Relaxed point defects in LiInZn2Te4 (I-42m)

Each is one defect in a periodic cell, named by the atoms that it adds and removes. Nearby atoms may have rearranged, and its site needn't be the most stable one. Unless it was free, the lattice is the bulk crystal's, which may come from another functional.

One Te vacancy (In6Li6Te23Zn12, charge +2), relaxed in r2SCAN+rVV10:
47
Lattice="3.1065 -9.3195 -6.245 3.1065 9.3195 -6.245 9.3195 -3.1065 6.245" pbc="T T T"
Zn 6.178 -3.114 -9.482
Zn 9.688 -0.467 -8.979
Zn 5.777 3.486 -9.002
Te 4.548 -4.588 -7.961
Te 7.735 -1.679 -7.862
Te 4.585 1.518 -7.908
In 6.611 -5.822 -6.67
Li 3.14 -3.072 -6.263
Li 9.289 -3.154 -6.192
In 6.258 0.049 -6.202
In 12.41 -0.025 -6.196
In 6.201 6.2 -6.213
Te 14.028 -4.566 -4.636
Te 4.606 -1.571 -4.632
Te 10.787 -1.606 -4.598
Te 7.878 1.617 -4.608
Te 4.61 4.577 -4.624
Te 7.771 -4.672 -4.501
Zn 12.349 -3.157 -3.166
Zn 3.061 -0.007 -3.171
Zn 6.278 3.113 -3.169
Zn 9.381 -6.31 -3.126
Zn 6.147 -3.043 -3.128
Zn 9.319 -0.002 -3.09
Zn 9.352 6.178 -3.101
Te 7.702 -1.517 -1.65
Te 4.752 1.456 -1.713
Te 10.921 -10.893 -1.626
Te 7.717 -7.752 -1.639
Te 4.697 -4.706 -1.644
Te 10.892 -4.742 -1.645
Te 1.536 -1.503 -1.626
Te 10.936 1.511 -1.65
Te 7.705 4.718 -1.633
Li 6.216 -6.221 -0.026
In 9.295 -3.123 -0.011
Li 6.253 0.022 -0.009
Li 12.42 -0.027 -0.035
In 9.342 3.123 -0.036
Te 10.883 -7.636 1.593
Te 7.698 -4.711 1.627
Te 4.774 -1.543 1.596
Te 10.916 -1.52 1.601
Te 7.762 1.501 1.604
Zn 9.278 -6.163 3.13
Zn 9.306 -0.06 3.059
Li 9.299 -3.127 6.184

One Te vacancy (In6Li6Te23Zn12, charge -2), relaxed in r2SCAN+rVV10:
47
Lattice="3.1065 -9.3195 -6.245 3.1065 9.3195 -6.245 9.3195 -3.1065 6.245" pbc="T T T"
Zn 6.206 -3.082 -9.387
Zn 8.693 0.684 -9.1
Zn 6.947 2.392 -9.148
Te 4.674 -4.6 -7.912
Te 7.819 -1.581 -7.892
Te 4.653 1.557 -7.917
Li 3.148 3.128 -6.301
Li 9.193 -3.253 -6.225
In 6.117 -0.123 -6.233
Li 3.39 -9.005 -6.118
In 5.55 -6.815 -6.057
Te 7.558 -4.869 -4.76
Te 14.107 -4.512 -4.69
Te 10.807 -1.627 -4.673
Te 7.771 1.564 -4.681
Te 4.55 -1.705 -4.59
Te 4.645 4.662 -4.649
Zn 9.258 -6.15 -3.234
Zn 6.268 -3.227 -3.183
Zn 12.435 -3.107 -3.164
Zn 9.31 -0.007 -3.187
Zn 3.189 0.029 -3.11
Zn 6.195 3.09 -3.15
Te 10.906 -4.717 -1.704
Te 7.716 -1.532 -1.704
Te 10.93 1.525 -1.711
Te 7.739 4.745 -1.711
Te 10.993 -10.86 -1.641
Te 7.807 -7.677 -1.62
Te 4.734 -4.693 -1.6
Te 1.537 -1.449 -1.607
Te 4.669 1.592 -1.641
Li 6.146 -0.016 -0.063
In 9.366 3.174 -0.067
In 9.393 -9.266 0.041
Li 12.345 -6.339 -0.037
Li 6.287 -6.174 0.032
In 9.348 -3.082 -0.039
In 3.203 -3.014 0.036
Te 7.733 1.558 1.54
Te 10.947 -1.485 1.609
Te 7.784 -4.649 1.683
Te 4.572 -1.304 1.744
Te 11.086 -7.922 1.789
Zn 9.469 -6.238 3.084
Zn 6.198 -2.948 3.079
Zn 9.36 0.124 3.085

One Te vacancy (In6Li6Te23Zn12, charge +1, atomic moments summing to 0.5 μB), relaxed in r2SCAN+rVV10:
47
Lattice="3.1065 -9.3195 -6.245 3.1065 9.3195 -6.245 9.3195 -3.1065 6.245" pbc="T T T"
Zn 6.178 -3.152 -9.443
Zn 9.688 -0.418 -9.015
Zn 5.821 3.482 -9.018
Te 4.619 -4.619 -7.916
Te 7.751 -1.645 -7.892
Te 4.604 1.519 -7.928
Li 3.154 -3.092 -6.314
Li 9.311 3.091 -6.264
Li 3.222 -9.207 -6.22
In 6.001 -6.422 -6.2
Li 9.232 -3.209 -6.234
In 6.256 0.036 -6.205
In 12.419 -0.037 -6.21
In 6.199 6.223 -6.223
Te 7.691 -4.745 -4.623
Te 14.076 -4.563 -4.649
Te 4.619 -1.596 -4.645
Te 10.775 -1.63 -4.63
Te 7.843 1.625 -4.591
Te 4.615 4.589 -4.637
Zn 9.331 -6.218 -3.183
Zn 12.372 -3.164 -3.198
Zn 6.235 -3.089 -3.186
Zn 3.158 0.028 -3.151
Zn 9.332 0.003 -3.118
Zn 6.227 3.133 -3.119
Te 10.905 -4.729 -1.667
Te 7.719 -1.512 -1.672
Te 4.709 1.539 -1.665
Te 10.945 1.522 -1.664
Te 7.738 4.741 -1.655
Te 10.969 -10.88 -1.628
Te 7.738 -7.733 -1.643
Te 4.715 -4.679 -1.648
Te 1.547 -1.457 -1.633
Li 6.241 0.053 -0.075
In 9.34 -3.083 -0.027
Li 12.423 -0.035 -0.042
In 9.349 3.135 -0.035
Te 10.892 -7.638 1.59
Te 7.727 -4.693 1.6
Te 4.798 -1.522 1.585
Te 10.927 -1.503 1.63
Te 7.738 1.523 1.588
Zn 9.3 -6.137 3.131
Zn 6.288 -3.119 3.138
Zn 9.333 0.042 3.082

One Zn vacancy (In6Li6Te24Zn11, charge -2), loosely relaxed in r2SCAN+rVV10:
47
Lattice="3.1065 -9.3195 -6.245 3.1065 9.3195 -6.245 9.3195 -3.1065 6.245" pbc="T T T"
Zn 6.231 -3.112 -9.371
Te 4.732 1.654 -8.01
Te 4.642 -4.63 -7.864
Te 7.804 -1.594 -7.879
Li 9.323 -3.104 -6.261
In 6.095 0.018 -6.296
Li 3.171 3.031 -6.33
Li 3.179 -9.256 -6.162
In 6.184 -6.311 -6.185
Te 7.803 1.575 -4.653
Te 4.628 4.63 -4.651
Te 7.813 -4.61 -4.626
Te 14.009 -4.61 -4.587
Te 4.616 -1.632 -4.591
Te 10.839 -1.602 -4.623
Te 4.563 -7.692 -4.486
Zn 6.141 -9.296 -3.212
Zn 9.337 0.009 -3.152
Zn 6.223 3.106 -3.179
Zn 9.281 -6.203 -3.109
Zn 3.104 -0.037 -3.112
Zn 6.187 -3.176 -3.041
Zn 12.448 -3.043 -3.029
Te 4.577 -4.76 -1.773
Te 7.689 -7.733 -1.654
Te 7.74 -1.506 -1.65
Te 4.721 1.515 -1.667
Te 10.929 1.525 -1.655
Te 10.906 -10.89 -1.583
Te 10.914 -4.718 -1.626
Te 1.487 -1.493 -1.609
Te 7.732 4.687 -1.647
Li 6.143 -6.132 -0.087
In 3.198 -3.132 -0.068
In 9.32 -3.106 0.01
Li 6.215 -0.007 -0.009
In 9.341 3.097 0.011
In 9.338 -9.192 0.066
Li 12.35 -6.292 0.067
Te 7.697 -4.693 1.638
Te 10.932 -1.502 1.641
Te 4.706 -1.508 1.651
Te 7.721 1.507 1.657
Te 10.96 -7.824 1.774
Zn 9.383 -6.216 3.039
Zn 6.23 -3.073 3.146
Zn 9.327 -0.01 3.156

One Zn vacancy (In6Li6Te24Zn11, charge -1, atomic moments summing to 0.6 μB), relaxed in r2SCAN+rVV10:
47
Lattice="3.1065 -9.3195 -6.245 3.1065 9.3195 -6.245 9.3195 -3.1065 6.245" pbc="T T T"
Li 6.199 0.029 -12.435
Zn 6.232 -3.12 -9.37
Zn 9.272 0.015 -9.374
Te 4.8 1.634 -8.083
Te 4.637 -4.629 -7.87
Te 7.8 -1.605 -7.869
Li 3.2 3.02 -6.353
In 6.112 0.02 -6.283
In 6.192 -6.261 -6.187
Li 9.328 -3.115 -6.249
Te 7.795 1.595 -4.654
Te 7.813 -4.606 -4.597
Te 14.002 -4.634 -4.587
Te 4.618 -1.611 -4.586
Te 10.84 -1.605 -4.615
Te 4.621 4.613 -4.649
Te 4.562 -7.783 -4.535
Zn 9.325 0.009 -3.166
Zn 6.215 3.102 -3.161
Zn 9.301 -6.205 -3.106
Zn 3.104 -0.015 -3.114
Zn 6.195 -3.149 -3.039
Zn 12.448 -3.062 -3.036
Te 4.535 -4.735 -1.826
Te 10.922 1.51 -1.659
Te 10.899 -10.883 -1.606
Te 7.696 -7.711 -1.629
Te 10.922 -4.718 -1.615
Te 1.506 -1.492 -1.601
Te 7.741 -1.5 -1.646
Te 4.706 1.517 -1.646
Te 7.728 4.687 -1.647
Li 6.117 -6.115 -0.092
Li 12.397 -6.268 0.046
In 3.194 -3.138 -0.031
In 9.324 -3.103 0.013
Li 6.216 -0.003 -0.009
In 9.33 3.086 0.006
In 9.339 -9.218 0.068
Te 7.695 -4.699 1.634
Te 10.946 -1.498 1.63
Te 10.967 -7.767 1.748
Te 4.704 -1.493 1.662
Te 7.717 1.501 1.659
Zn 9.351 -6.205 3.099
Zn 9.335 -0.008 3.138
Zn 6.223 -3.085 3.153

One In vacancy (In5Li6Te24Zn12, charge -3), relaxed in r2SCAN+rVV10:
47
Lattice="3.1065 -9.3195 -6.245 3.1065 9.3195 -6.245 9.3195 -3.1065 6.245" pbc="T T T"
Li 6.206 -0.001 -12.463
Zn 6.389 -3.029 -9.295
Zn 9.224 -0.149 -9.304
Zn 6.06 3.028 -9.279
Te 4.645 -4.589 -7.897
Te 7.658 -1.433 -7.751
Te 4.769 1.44 -7.75
Li 9.229 -3.026 -6.336
Li 3.189 3.01 -6.322
In 6.211 -6.231 -6.241
Li 3.199 -3.006 -6.188
In 12.392 0.032 -6.226
Li 9.238 3.009 -6.181
In 6.215 6.151 -6.245
Te 4.78 -1.436 -4.738
Te 7.655 1.438 -4.746
Te 4.614 -7.8 -4.582
Te 7.79 -4.594 -4.602
Te 14.022 -4.612 -4.555
Te 10.797 -1.58 -4.615
Te 4.622 4.58 -4.595
Zn 6.052 -3.039 -3.199
Zn 3.209 -0.148 -3.191
Zn 9.239 0.141 -3.22
Zn 6.359 3.023 -3.221
Zn 9.31 -6.183 -3.118
Zn 12.492 -2.924 -3.055
Zn 12.434 3.089 -3.108
Zn 9.31 6.205 -3.124
Te 7.705 -7.734 -1.679
Te 4.696 -4.743 -1.658
Te 10.932 -4.677 -1.655
Te 7.735 -1.527 -1.68
Te 4.699 1.526 -1.667
Te 10.909 -10.892 -1.64
Te 1.517 -1.517 -1.62
Te 10.923 1.488 -1.623
Te 7.712 4.71 -1.626
Li 6.222 -0.005 -0.053
In 9.313 -3.09 -0.011
In 9.365 3.148 0.002
Te 10.939 -7.692 1.616
Te 7.715 -4.724 1.633
Te 4.704 -1.518 1.615
Te 7.733 1.523 1.623
Te 10.934 -1.541 1.659
Zn 9.36 0.015 3.118

One In vacancy (In5Li6Te24Zn12, charge -2, atomic moments summing to 0.6 μB), relaxed in r2SCAN+rVV10:
47
Lattice="3.1065 -9.3195 -6.245 3.1065 9.3195 -6.245 9.3195 -3.1065 6.245" pbc="T T T"
Zn 6.322 -3.021 -9.327
Zn 9.252 -0.082 -9.343
Zn 6.121 3.019 -9.309
Te 4.634 -4.569 -7.895
Te 7.606 -1.354 -7.812
Te 4.84 1.355 -7.795
Li 9.204 -2.984 -6.317
Li 3.222 2.97 -6.304
In 6.222 -6.191 -6.248
Li 3.216 -2.993 -6.171
Li 9.209 2.99 -6.194
In 6.21 6.166 -6.248
Te 4.806 -1.394 -4.7
Te 7.635 1.397 -4.707
Te 4.628 -7.791 -4.619
Te 7.797 -4.575 -4.596
Te 14.011 -4.616 -4.608
Te 10.82 -1.577 -4.605
Te 4.621 4.593 -4.584
Zn 6.089 -3.028 -3.175
Zn 3.19 -0.116 -3.172
Zn 9.253 0.107 -3.185
Zn 6.314 3.006 -3.194
Zn 9.315 -6.176 -3.114
Zn 12.485 -2.989 -3.083
Zn 12.426 3.083 -3.113
Zn 9.311 6.198 -3.122
Te 7.709 -7.723 -1.667
Te 4.694 -4.728 -1.66
Te 10.913 -10.896 -1.649
Te 10.941 -4.684 -1.64
Te 1.515 -1.522 -1.639
Te 7.74 -1.53 -1.648
Te 4.687 1.522 -1.642
Te 10.937 1.468 -1.619
Te 7.684 4.709 -1.643
In 9.308 -9.288 0.009
In 9.31 -3.112 0.009
Li 0.002 0.001 0.001
Li 6.218 -0.006 -0.035
In 9.334 3.124 -0.012
Te 10.952 -7.71 1.64
Te 7.696 -4.746 1.635
Te 4.7 -1.518 1.63
Te 7.719 1.521 1.634
Te 10.932 -1.538 1.659
Zn 9.355 0.021 3.116

One interstitial Te atom (In6Li6Te25Zn12, charge -2), relaxed in r2SCAN+rVV10:
49
Lattice="3.1065 -9.3195 -6.245 3.1065 9.3195 -6.245 9.3195 -3.1065 6.245" pbc="T T T"
Zn 6.239 -2.685 -9.809
Zn 9.396 -0.245 -9.049
Te 4.641 1.649 -7.85
Te 7.703 -1.803 -7.767
Te 4.397 -5.514 -6.999
Li 3.617 -8.386 -6.628
Li 3.258 -3.255 -6.277
Li 9.286 3.116 -6.265
In 6.117 6.216 -6.295
Li 9.449 -3.157 -6.245
In 6.196 -0.005 -6.241
In 6.671 -6.398 -5.875
Te 14.355 -3.918 -5.017
Te 4.531 -1.551 -4.624
Te 10.864 -1.574 -4.58
Te 7.811 1.598 -4.629
Te 4.592 4.618 -4.629
Te 7.971 -4.451 -4.424
Te 4.922 -7.962 -4.291
Te 13.283 -7.071 -3.341
Zn 12.62 -3.102 -3.246
Zn 6.182 -3 -3.156
Zn 2.918 0.072 -3.212
Zn 9.258 6.066 -3.161
Zn 3.234 -6.269 -3.113
Zn 9.336 -6.294 -3.067
Zn 9.357 0.056 -3.112
Zn 6.237 3.133 -3.124
Zn 12.382 3.072 -3.118
Te 10.787 -10.855 -1.879
Te 4.644 1.471 -1.811
Te 11.102 -4.801 -1.717
Te 7.744 -1.483 -1.655
Te 1.426 -1.44 -1.651
Te 4.731 -4.629 -1.648
Te 10.875 1.571 -1.612
Te 7.786 4.602 -1.595
Te 7.749 -7.767 -1.505
In 9.377 -3.236 -0.182
Li 5.846 -0.293 -0.23
Li 12.352 0.013 -0.009
In 9.433 -9.334 0.058
In 9.434 3.161 0.326
Te 7.015 1.528 1.204
Te 10.725 -1.5 1.521
Te 7.747 -4.746 1.565
Te 10.975 -7.717 1.737
Te 4.607 -1.636 1.688
Zn 8.731 0.053 2.537

One interstitial Te atom (In6Li6Te25Zn12, charge -1, atomic moments summing to 0.6 μB), loosely relaxed in r2SCAN+rVV10:
49
Lattice="3.1065 -9.3195 -6.245 3.1065 9.3195 -6.245 9.3195 -3.1065 6.245" pbc="T T T"
Zn 6.329 -2.726 -9.757
Zn 9.417 -0.154 -9.13
Te 4.631 1.645 -7.865
Te 7.776 -1.721 -7.799
Te 4.317 -5.611 -6.99
Li 3.51 -8.583 -6.609
Li 3.225 -3.259 -6.297
Li 9.443 -3.143 -6.261
In 6.204 0.006 -6.255
In 6.672 -6.413 -5.944
Te 14.282 -4.048 -4.965
Te 4.546 -1.572 -4.661
Te 4.631 4.634 -4.653
Te 10.85 -1.573 -4.586
Te 7.82 1.603 -4.637
Te 7.949 -4.479 -4.484
Te 4.837 -7.9 -4.349
Zn 12.564 -3.091 -3.21
Zn 6.173 -3.024 -3.177
Zn 2.944 0.032 -3.218
Zn 9.213 6.084 -3.166
Te 13.396 -7.097 -3.097
Zn 3.17 -6.213 -3.106
Zn 9.365 -6.234 -3.07
Zn 9.339 0.047 -3.117
Zn 6.253 3.141 -3.14
Zn 12.343 3.094 -3.106
Te 10.752 -10.884 -1.853
Te 4.671 1.463 -1.823
Te 11.059 -4.747 -1.67
Te 4.731 -4.638 -1.663
Te 1.433 -1.455 -1.662
Te 7.726 -1.496 -1.681
Te 7.755 -7.712 -1.553
Te 10.874 1.541 -1.594
Te 7.778 4.597 -1.589
Li 5.931 -0.22 -0.231
In 9.326 -3.197 -0.141
In 3.055 -3.077 -0.064
In 9.384 -9.316 0.04
Li 6.179 -6.2 -0.031
Li 12.383 0.014 -0.002
In 9.431 3.118 0.297
Te 7.169 1.537 1.267
Te 10.766 -1.501 1.529
Te 7.709 -4.73 1.579
Te 10.917 -7.688 1.724
Te 4.639 -1.57 1.651
Zn 8.831 -0.004 2.609

One interstitial In atom (In7Li6Te24Zn12, charge +3), relaxed in r2SCAN+rVV10:
49
Lattice="3.1065 -9.3195 -6.245 3.1065 9.3195 -6.245 9.3195 -3.1065 6.245" pbc="T T T"
Zn 6.259 -3.081 -9.359
Zn 6.241 3.052 -9.301
Te 4.688 -4.59 -7.872
Te 7.823 -1.573 -7.89
Te 4.589 1.621 -7.848
Li 9.309 -3.026 -6.253
In 6.236 0.026 -6.279
Li 3.123 -9.241 -6.239
In 6.2 -6.229 -6.2
Li 3.122 -3.189 -6.243
Li 9.335 3.047 -6.239
Li 3.154 3.144 -6.238
In 6.238 6.218 -6.211
Te 4.583 -1.573 -4.665
Te 4.624 -7.811 -4.579
Te 7.809 -4.547 -4.63
Te 10.858 -1.607 -4.608
Te 7.78 1.619 -4.603
Te 4.604 4.644 -4.607
Te 14.108 -4.518 -4.549
Zn 5.951 -3.295 -3.311
Zn 9.326 0.01 -3.289
Zn 6.211 -9.349 -3.163
Zn 6.225 3.171 -3.161
Zn 12.456 -3.059 -3.108
Zn 9.059 -6.027 -2.913
Zn 3.402 -0.141 -2.873
Te 11 -4.791 -1.683
Te 7.781 -1.629 -1.657
Te 10.866 1.647 -1.665
Te 7.663 4.823 -1.685
Te 10.907 -10.909 -1.62
Te 7.694 -7.775 -1.63
Te 4.707 -4.739 -1.579
Te 1.551 -1.434 -1.584
Te 4.79 1.605 -1.603
In 9.333 -9.301 0.023
In 9.341 -3.398 0.027
Li 6.19 0.011 -0.004
In 9.331 0.016 0.005
In 9.319 3.449 0.013
Te 4.742 -1.484 1.625
Te 10.989 -7.777 1.663
Te 7.68 -4.799 1.723
Te 10.884 -1.597 1.686
Te 7.785 1.63 1.675
Zn 9.618 -6.041 2.962
Zn 6.22 -3.047 3.122
Zn 9.335 0.031 3.31

Te in place of one Li atom (In6Li5Te25Zn12, charge -1), loosely relaxed in r2SCAN+rVV10:
48
Lattice="3.1065 -9.3195 -6.245 3.1065 9.3195 -6.245 9.3195 -3.1065 6.245" pbc="T T T"
Zn 6.059 -3.062 -9.543
Zn 9.256 -0.424 -9.352
Zn 5.983 3.413 -9.272
Te 4.454 -4.558 -8.077
Te 4.634 1.525 -8.007
Te 7.69 -1.866 -7.787
In 6.331 -5.766 -6.458
Li 9.527 -3.111 -6.31
In 6.198 -0.049 -6.291
In 6.121 6.366 -6.168
Te 4.584 -9.128 -5.118
Te 13.949 -4.62 -4.85
Te 7.763 1.577 -4.654
Te 4.541 4.607 -4.666
Te 7.984 -4.408 -4.597
Te 4.562 -1.567 -4.593
Te 10.853 -1.558 -4.637
Te 5.105 -6.667 -4.125
Zn 12.419 -3.196 -3.261
Zn 9.279 -0.021 -3.161
Zn 12.354 3.017 -3.186
Zn 6.125 3.071 -3.18
Zn 9.194 -6.276 -3.14
Zn 6.203 -3.053 -3.118
Zn 2.953 -0.04 -3.093
Zn 9.487 6.06 -3.043
Te 7.595 -7.883 -1.723
Te 10.868 -4.723 -1.707
Te 1.344 -1.582 -1.708
Te 10.865 1.439 -1.666
Te 7.725 4.573 -1.702
Te 7.678 -1.461 -1.617
Te 4.564 1.554 -1.647
Te 11.059 -11.118 -1.486
Te 4.62 -4.515 -1.527
In 9.343 -9.39 -0.143
Li 6.138 -6.254 -0.117
Li 12.422 -6.169 -0.05
Li 12.437 -0.084 -0.101
In 9.288 -3.137 -0.044
Li 6.009 -0.04 -0.009
In 9.202 2.948 0.035
Te 10.823 -7.66 1.499
Te 7.706 -4.804 1.543
Te 10.871 -1.521 1.59
Te 7.563 1.371 1.652
Te 4.856 -1.702 1.754
Zn 9.169 -0.163 3.121

Te in place of one Li atom (In6Li5Te25Zn12, charge -3), loosely relaxed in r2SCAN+rVV10:
48
Lattice="3.1065 -9.3195 -6.245 3.1065 9.3195 -6.245 9.3195 -3.1065 6.245" pbc="T T T"
Zn 6.094 -3.106 -9.543
Zn 6.189 3.238 -8.953
Zn 9.504 -0.257 -8.845
Te 4.482 -4.595 -8.111
Te 4.518 1.464 -7.885
Te 7.7 -1.86 -7.781
In 5.959 -6.303 -6.371
In 6.174 -0.082 -6.266
Li 9.336 -3.263 -6.159
Te 3.894 -7.95 -5.697
Te 14.057 -4.511 -4.8
Te 10.889 -1.625 -4.674
Te 7.794 1.562 -4.695
Te 4.605 4.69 -4.722
Te 7.695 -4.756 -4.635
Te 4.534 -1.662 -4.636
Zn 12.357 -3.231 -3.215
Zn 2.951 -0.024 -3.235
Zn 9.347 -0.049 -3.22
Zn 6.139 3.086 -3.242
Zn 9.163 -6.399 -3.084
Zn 6.119 -3.198 -3.127
Te 5.362 -7.273 -2.98
Te 1.127 -1.238 -1.788
Te 4.609 1.49 -1.79
Te 7.665 4.669 -1.758
Te 10.852 -4.812 -1.713
Te 7.683 -1.516 -1.748
Te 10.862 1.546 -1.738
Te 8.154 -8.019 -1.266
Te 4.639 -4.375 -1.296
Li 6.153 -6.432 -0.339
In 9.255 -3.159 -0.118
In 2.858 -2.639 -0.074
Li 6.104 -0.013 -0.112
Li 12.441 0.078 -0.135
Li 12.364 -6.329 -0.029
In 9.285 3.136 -0.042
In 10.025 -9.66 0.108
Te 7.6 -4.841 1.373
Te 10.904 -1.488 1.402
Te 7.637 1.488 1.517
Te 4.643 -1.384 1.712
Te 11.032 -7.667 1.899
Zn 6.121 -3.189 2.859
Zn 9.231 -0.1 2.949
Zn 9.257 -6.136 2.994
Te 7.963 -1.998 4.243

Te in place of one Li atom (In6Li5Te25Zn12, charge -2, atomic moments summing to 0.6 μB), loosely relaxed in r2SCAN+rVV10:
48
Lattice="3.1065 -9.3195 -6.245 3.1065 9.3195 -6.245 9.3195 -3.1065 6.245" pbc="T T T"
Zn 6.101 -3.065 -9.579
Zn 6.172 3.194 -8.951
Zn 9.488 -0.329 -8.852
Te 4.467 -4.532 -8.16
Te 4.504 1.459 -7.872
Te 7.685 -1.875 -7.77
In 5.986 -6.214 -6.481
In 6.165 -0.086 -6.255
Li 9.331 -3.272 -6.175
Te 3.914 -7.831 -5.681
Te 14.062 -4.485 -4.826
Te 7.684 -4.756 -4.662
Te 10.857 -1.645 -4.659
Te 7.799 1.567 -4.709
Te 4.59 4.66 -4.714
Te 4.522 -1.664 -4.637
Te 5.311 -7.389 -3.182
Zn 6.138 -3.178 -3.168
Zn 12.372 -3.248 -3.218
Zn 2.967 -0.047 -3.191
Zn 9.335 -0.032 -3.212
Zn 6.167 3.09 -3.244
Zn 9.183 -6.371 -3.136
Te 4.625 1.505 -1.79
Te 10.841 -4.807 -1.718
Te 7.68 -1.519 -1.748
Te 1.239 -1.325 -1.689
Te 10.876 1.525 -1.728
Te 7.679 4.669 -1.744
Te 4.655 -4.427 -1.371
Te 8.061 -7.97 -1.343
Li 6.185 -6.36 -0.265
In 9.26 -3.149 -0.113
Li 6.1 -0.015 -0.117
Li 12.401 0.033 -0.103
Li 12.358 -6.314 -0.045
In 2.925 -2.765 -0.01
In 9.308 3.132 -0.046
In 9.819 -9.588 0.124
Te 7.659 -4.82 1.458
Te 10.888 -1.517 1.469
Te 7.634 1.494 1.495
Te 4.663 -1.418 1.714
Te 11.042 -7.711 1.856
Zn 6.165 -3.194 2.927
Zn 9.214 -0.064 2.954
Zn 9.32 -6.164 3.05
Te 7.928 -1.876 4.353

Te in place of one In atom (In5Li6Te25Zn12, charge +3), loosely relaxed in r2SCAN+rVV10:
48
Lattice="3.1065 -9.3195 -6.245 3.1065 9.3195 -6.245 9.3195 -3.1065 6.245" pbc="T T T"
Zn 6.129 -3.055 -9.425
Te 7.91 -1.504 -8.047
Te 4.694 1.512 -7.983
Te 4.574 -4.437 -7.839
Li 9.311 -3.19 -6.34
Te 6.126 -0.224 -6.291
In 12.434 -0.141 -6.326
In 6.195 -5.98 -6.192
Li 9.421 2.901 -6.136
In 6.335 6.052 -6.145
Te 14.099 -4.596 -4.788
Te 4.666 -7.793 -4.724
Te 10.82 -1.693 -4.657
Te 7.7 1.458 -4.596
Te 4.522 4.623 -4.624
Te 7.712 -4.382 -4.519
Te 4.01 -1.723 -3.899
Zn 12.428 -3.24 -3.26
Zn 12.39 2.944 -3.268
Zn 6.339 -9.098 -3.225
Zn 3.251 -6.239 -3.172
Zn 9.298 -6.021 -3.121
Zn 9.312 -0.189 -3.115
Zn 3.054 0.627 -3.053
Zn 6.118 3.161 -3.134
Zn 6.113 -3.141 -2.825
Te 1.903 -1.783 -1.999
Te 11.012 -10.94 -1.712
Te 10.885 1.44 -1.727
Te 7.781 4.65 -1.75
Te 7.83 -7.689 -1.645
Te 10.971 -4.658 -1.605
Te 4.779 -4.938 -1.482
Te 7.669 -1.468 -1.529
Te 4.743 1.686 -1.472
Li 0.174 -0.01 -0.176
Li 12.448 -0.046 -0.085
In 9.337 -3.09 0.019
In 9.313 3.049 -0.044
Li 12.32 -6.199 0.136
Li 6.162 0.017 0.114
Te 10.898 -7.928 1.629
Te 7.765 -4.741 1.62
Te 10.793 -1.282 1.606
Te 4.687 -1.56 1.714
Te 7.631 1.646 1.657
Zn 6.309 -3.131 3.105
Zn 9.227 0.209 3.161

Te in place of one In atom (In5Li6Te25Zn12, charge +1), loosely relaxed in r2SCAN+rVV10:
48
Lattice="3.1065 -9.3195 -6.245 3.1065 9.3195 -6.245 9.3195 -3.1065 6.245" pbc="T T T"
Zn 6.176 -3.144 -9.417
Te 7.923 -1.681 -8.019
Te 4.52 1.698 -8.006
Te 4.613 -4.609 -7.887
Te 6.204 -0.015 -6.255
In 6.207 -6.19 -6.234
Li 9.332 -3.136 -6.237
In 6.214 6.203 -6.237
Te 4.605 -7.816 -4.631
Te 7.822 -4.612 -4.598
Te 14.025 -4.613 -4.622
Te 10.812 -1.59 -4.627
Te 4.608 4.589 -4.62
Te 4.529 -1.667 -4.455
Te 7.877 1.67 -4.48
Zn 6.267 -9.265 -3.188
Zn 3.141 -6.172 -3.186
Zn 12.38 -3.146 -3.176
Zn 9.334 -6.21 -3.121
Zn 6.263 -3.153 -3.064
Zn 9.351 -0.05 -3.07
Zn 3.05 0.056 -3.052
Zn 6.157 3.14 -3.061
Te 7.733 4.71 -1.651
Te 10.926 -10.917 -1.643
Te 7.731 -7.715 -1.648
Te 4.701 -4.727 -1.629
Te 10.918 -4.699 -1.634
Te 1.5 -1.537 -1.634
Te 7.721 -1.512 -1.612
Te 4.699 1.508 -1.603
Te 10.916 1.525 -1.647
In 9.326 -9.322 -0.016
Li 6.232 -6.222 -0.017
Li 12.425 -6.216 -0.022
In 9.321 -3.117 0.021
Li 6.218 0 0.008
Li 12.389 0.01 0.012
In 9.302 3.1 0.005
Te 10.905 -7.706 1.622
Te 7.71 -4.712 1.641
Te 4.718 -1.525 1.63
Te 10.91 -1.503 1.65
Te 7.714 1.506 1.643
Zn 9.313 -6.209 3.107
Zn 6.231 -3.099 3.122
Zn 9.313 0.009 3.122
Li 9.316 -3.114 6.223

Te in place of one In atom (In5Li6Te25Zn12, charge +2, atomic moments summing to 0.6 μB), relaxed in r2SCAN+rVV10:
48
Lattice="3.1065 -9.3195 -6.245 3.1065 9.3195 -6.245 9.3195 -3.1065 6.245" pbc="T T T"
Zn 6.127 -3.148 -9.423
Te 7.891 -1.653 -8.007
Te 4.592 1.611 -7.983
Te 4.596 -4.598 -7.876
In 6.214 -6.165 -6.238
Li 9.356 -3.139 -6.226
Te 6.223 -0.037 -6.244
Te 4.621 -7.823 -4.657
Te 14.033 -4.613 -4.654
Te 7.824 -4.596 -4.59
Te 10.855 -1.612 -4.585
Te 4.594 4.623 -4.63
Te 4.527 -1.618 -4.468
Te 7.866 1.648 -4.499
Zn 6.277 -9.225 -3.187
Zn 3.204 -6.189 -3.184
Zn 12.38 -3.233 -3.16
Zn 9.321 -6.203 -3.106
Zn 6.284 -3.128 -3.069
Zn 9.362 -0.081 -3.054
Zn 3.033 0.157 -3.067
Zn 6.13 3.158 -3.082
Te 10.935 -10.931 -1.655
Te 1.532 -1.528 -1.697
Te 10.904 1.528 -1.653
Te 7.737 4.697 -1.672
Te 7.74 -7.726 -1.623
Te 4.711 -4.695 -1.64
Te 10.912 -4.729 -1.596
Te 7.708 -1.497 -1.592
Te 4.706 1.532 -1.605
In 9.342 -9.354 -0.019
Li 6.227 -6.22 -0.044
Li 12.411 -6.248 0.019
In 3.105 -3.093 -0.003
In 9.31 -3.119 0.024
Li 6.189 0.008 0.028
Li 12.405 0 -0.014
In 9.28 3.086 0.011
Te 7.697 -4.725 1.633
Te 10.881 -1.459 1.623
Te 10.897 -7.76 1.67
Te 4.693 -1.531 1.66
Te 7.688 1.516 1.652
Zn 9.299 -6.211 3.099
Zn 6.239 -3.104 3.119
Zn 9.289 0.034 3.126
Li 9.342 -3.126 6.191
